Relaxed surfaces of La2Co7 (R-3m)

Miller indices refer to the conventional cell with roughly a = 5.0 Å, c = 37.1 Å. A slab's termination, or an adsorbate's site, needn't be the most stable one. Unless it was free, the lattice is the bulk crystal's, which may come from another functional.

A (0001) slab (28 Co and 8 La atoms, net moment 41.2 μB), relaxed in r2SCAN with the first 18 atoms held:
36
Lattice="5.1607 0 0 0 8.9387 0 0 0 27.6871" pbc="T T F"
Co 0 2.98 11.739
Co 2.58 7.449 11.739
Co 0 0 12.045
La 2.58 1.49 11.996
Co 2.58 4.469 12.045
La 0 5.959 11.996
Co 0 1.49 13.844
Co 1.29 3.724 13.844
Co 3.871 3.724 13.844
Co 2.58 5.959 13.844
Co 1.29 8.194 13.844
Co 3.871 8.194 13.844
Co 0 2.98 15.642
Co 2.58 7.449 15.642
La 2.58 1.49 15.691
La 0 5.959 15.691
Co 0 0 15.948
Co 2.58 4.469 15.948
La 2.58 1.597 8.295
La 0 5.827 8.315
Co 0 8.905 8.28
Co 1.335 8.139 9.915
Co 3.826 8.139 9.915
Co 0 1.462 9.993
Co 1.381 3.78 9.999
Co 3.779 3.78 9.999
Co 2.58 5.857 9.954
Co 0 1.518 17.694
Co 2.58 6.061 17.733
Co 1.381 8.138 17.688
Co 3.779 8.138 17.688
Co 1.335 3.779 17.772
Co 3.826 3.779 17.772
La 2.58 1.383 19.392
Co 0 3.014 19.407
La 0 6.091 19.373

A (0001) slab (14 Co and 4 La atoms, net moment 20.7 μB), relaxed in r2SCAN with the first 9 atoms held:
18
Lattice="5.1607 0 0 -2.5804 4.4693 0 0 0 27.0963" pbc="T T F"
Co 0 2.98 11.739
Co 0 0 12.045
La 2.58 1.49 11.996
Co 0 1.49 13.844
Co -1.29 3.724 13.844
Co 1.29 3.724 13.844
Co 0 2.98 15.642
La 2.58 1.49 15.691
Co 0 0 15.948
La 2.58 1.49 8.178
Co 0 0 8.299
Co 0 1.511 9.964
Co -1.272 3.714 9.964
Co 1.272 3.714 9.964
Co 0 1.584 17.682
Co -1.208 3.677 17.682
Co 1.208 3.677 17.682
La 2.58 1.49 19.3
